Relaxed structures: P63/mmc MoS2(0001) on R-3 MgPdF6(01-12)

6 cells of MoS2(0001) on 2 of MgPdF6(01-12), with [1-100] along [01-1-1]; the film is strained by +2.0% and −3.5% in the plane and +1.0% along its normal. The learned potential PET-MAD placed the film on the substrate, for up to three pairs of terminations. DFT then relaxed up to 6 Å on each side of the interface, with the rest of the substrate held and the rest of the film rigid, and the same atoms of each slab alone.

The interface (72 F, 12 Mg, 24 Mo, 12 Pd and 48 S atoms), relaxed in r2SCAN+rVV10:
168
Lattice="0 5.3086 0 -9.718 0 0 0 0 60.48" pbc="T T F"
F -5.546 2.333 7.464
F -0.687 2.333 7.464
F -8.84 0.51 8.646
F -3.981 0.51 8.646
F -8.166 3.158 8.649
F -3.307 3.158 8.649
Pd -9.71 2.142 9.18
Pd -4.851 2.142 9.18
Mg -7.368 4.762 9.397
Mg -2.509 4.762 9.397
F -6.395 1.123 9.688
F -1.536 1.123 9.688
F -5.694 3.791 9.697
F -0.835 3.791 9.697
F -8.997 1.931 10.998
F -4.138 1.931 10.998
F -8.088 4.591 11.166
F -3.229 4.591 11.166
F -5.759 0.047 12.302
F -0.9 0.047 12.302
F -6.477 2.742 12.325
F -1.618 2.742 12.325
Mg -9.714 1.725 12.843
Mg -4.855 1.725 12.843
Pd -7.297 4.377 12.897
Pd -2.438 4.377 12.897
F -8.109 0.714 13.422
F -3.25 0.714 13.422
F -8.845 3.404 13.436
F -3.986 3.404 13.436
F -6.553 4.155 14.642
F -1.694 4.155 14.642
F -5.595 1.514 14.706
F -0.736 1.514 14.706
F -8.162 2.265 15.913
F -3.303 2.265 15.913
F -8.898 4.954 15.927
F -4.039 4.954 15.927
Pd -4.859 1.292 16.461
Pd 0 1.292 16.461
Mg -7.288 3.946 16.461
Mg -2.429 3.946 16.461
F -6.415 0.319 17.009
F -1.556 0.319 17.009
F -5.679 2.938 16.994
F -0.82 2.938 16.994
F -8.982 1.07 18.215
F -4.123 1.07 18.215
F -8.024 3.737 18.279
F -3.165 3.737 18.279
F -6.468 1.869 19.499
F -1.609 1.869 19.499
F -5.732 4.488 19.485
F -0.874 4.488 19.485
Mg -4.859 0.861 20.033
Mg 0 0.861 20.033
Pd -7.288 3.515 20.033
Pd -2.429 3.515 20.033
F -8.845 2.543 20.581
F -3.986 2.543 20.581
F -8.109 5.162 20.567
F -3.25 5.162 20.567
F -6.553 3.293 21.787
F -1.694 3.293 21.787
F -5.595 0.653 21.851
F -0.736 0.653 21.851
F -8.162 1.403 23.058
F -3.303 1.403 23.058
F -8.898 4.093 23.072
F -4.039 4.093 23.072
Pd -9.71 0.43 23.594
Pd -4.852 0.43 23.595
Mg -7.296 3.081 23.65
Mg -2.439 3.082 23.65
F -5.673 2.063 24.159
F -0.816 2.064 24.157
F -6.39 4.761 24.185
F -1.53 4.76 24.181
F -8.921 0.201 25.322
F -4.067 0.216 25.327
F -8.03 2.853 25.475
F -3.184 2.9 25.483
F -1.629 0.956 26.716
F -6.477 0.963 26.807
F -5.784 3.633 26.8
F -0.919 3.631 26.798
Mg -9.686 5.301 27.06
Mg -4.809 5.279 27.071
Pd -7.346 2.619 27.293
Pd -2.473 2.599 27.279
F -8.893 1.592 27.834
F -4.019 1.575 27.823
F -8.227 4.255 27.845
F -3.352 4.223 27.884
F -1.742 2.29 28.976
F -6.668 2.446 29.028
S -7.322 0.9 31.364
S -4.085 0.913 31.358
S -0.846 0.909 31.359
S -8.944 3.565 31.354
S -5.693 3.574 31.374
S -2.476 3.58 31.377
Mo -8.943 1.777 32.916
Mo -5.704 1.779 32.923
Mo -2.466 1.783 32.921
Mo -7.324 4.429 32.926
Mo -4.083 4.441 32.938
Mo -0.846 4.432 32.925
S -7.326 0.911 34.479
S -4.084 0.922 34.486
S -0.843 0.914 34.477
S -8.945 3.561 34.479
S -5.707 3.565 34.488
S -2.461 3.567 34.488
S -8.944 1.74 37.568
S -5.705 1.74 37.568
S -2.465 1.74 37.568
S -7.324 4.394 37.568
S -4.085 4.394 37.568
S -0.846 4.394 37.568
Mo -7.324 0.872 39.13
Mo -4.085 0.872 39.13
Mo -0.845 0.872 39.13
Mo -8.944 3.526 39.13
Mo -5.704 3.526 39.13
Mo -2.465 3.526 39.13
S -8.944 1.74 40.692
S -5.704 1.74 40.692
S -2.465 1.74 40.692
S -7.324 4.394 40.692
S -4.085 4.394 40.692
S -0.845 4.394 40.692
S -7.324 0.865 43.831
S -4.085 0.865 43.831
S -0.846 0.865 43.831
S -8.944 3.519 43.831
S -5.705 3.519 43.831
S -2.466 3.519 43.831
Mo -8.944 1.732 45.393
Mo -5.705 1.732 45.393
Mo -2.465 1.732 45.393
Mo -7.324 4.387 45.393
Mo -4.085 4.387 45.393
Mo -0.846 4.387 45.393
S -7.324 0.864 46.955
S -4.085 0.864 46.955
S -0.846 0.864 46.955
S -8.944 3.519 46.955
S -5.705 3.519 46.955
S -2.466 3.519 46.955
S -8.946 1.717 49.997
S -5.707 1.717 49.997
S -2.468 1.717 49.997
S -7.327 4.371 49.997
S -4.087 4.371 49.997
S -0.848 4.371 49.997
Mo -7.327 0.851 51.559
Mo -4.088 0.851 51.559
Mo -0.848 0.851 51.559
Mo -8.947 3.506 51.559
Mo -5.707 3.506 51.559
Mo -2.468 3.506 51.559
S -8.945 1.719 53.121
S -5.706 1.719 53.121
S -2.467 1.719 53.121
S -7.326 4.373 53.121
S -4.087 4.373 53.121
S -0.847 4.373 53.121

The strained slab of P63/mmc MoS2(0001) alone (24 Mo and 48 S atoms), relaxed in r2SCAN+rVV10:
72
Lattice="0 5.3086 0 -9.718 0 0 0 0 35.84" pbc="T T F"
S -7.328 0.898 7.061
S -4.088 0.898 7.061
S -0.849 0.898 7.061
S -8.947 3.553 7.061
S -5.708 3.553 7.061
S -2.469 3.553 7.061
Mo -8.949 1.766 8.622
Mo -5.709 1.766 8.622
Mo -2.47 1.766 8.622
Mo -7.329 4.42 8.623
Mo -4.09 4.42 8.622
Mo -0.85 4.42 8.622
S -7.33 0.9 10.184
S -4.09 0.9 10.184
S -0.851 0.9 10.184
S -8.949 3.554 10.184
S -5.71 3.554 10.184
S -2.47 3.554 10.184
S -8.947 1.755 13.225
S -5.708 1.755 13.225
S -2.469 1.755 13.225
S -7.327 4.41 13.225
S -4.088 4.41 13.225
S -0.849 4.41 13.225
Mo -7.327 0.887 14.788
Mo -4.088 0.887 14.788
Mo -0.849 0.887 14.788
Mo -8.947 3.542 14.788
Mo -5.708 3.542 14.788
Mo -2.468 3.542 14.788
S -8.947 1.755 16.35
S -5.708 1.755 16.35
S -2.468 1.755 16.35
S -7.327 4.41 16.35
S -4.088 4.41 16.35
S -0.849 4.41 16.35
S -7.328 0.88 19.489
S -4.088 0.88 19.489
S -0.849 0.88 19.489
S -8.947 3.534 19.489
S -5.708 3.534 19.489
S -2.469 3.534 19.489
Mo -8.947 1.748 21.051
Mo -5.708 1.748 21.051
Mo -2.469 1.748 21.051
Mo -7.328 4.402 21.051
Mo -4.088 4.402 21.051
Mo -0.849 4.402 21.051
S -7.328 0.88 22.613
S -4.088 0.88 22.613
S -0.849 0.88 22.613
S -8.947 3.534 22.613
S -5.708 3.534 22.613
S -2.469 3.534 22.613
S -8.95 1.732 25.655
S -5.71 1.732 25.655
S -2.471 1.732 25.655
S -7.33 4.387 25.655
S -4.091 4.387 25.655
S -0.851 4.387 25.655
Mo -7.33 0.867 27.217
Mo -4.091 0.867 27.217
Mo -0.852 0.867 27.217
Mo -8.95 3.521 27.217
Mo -5.711 3.521 27.217
Mo -2.471 3.521 27.217
S -8.949 1.734 28.779
S -5.709 1.734 28.779
S -2.47 1.734 28.779
S -7.329 4.389 28.779
S -4.09 4.389 28.779
S -0.851 4.389 28.779
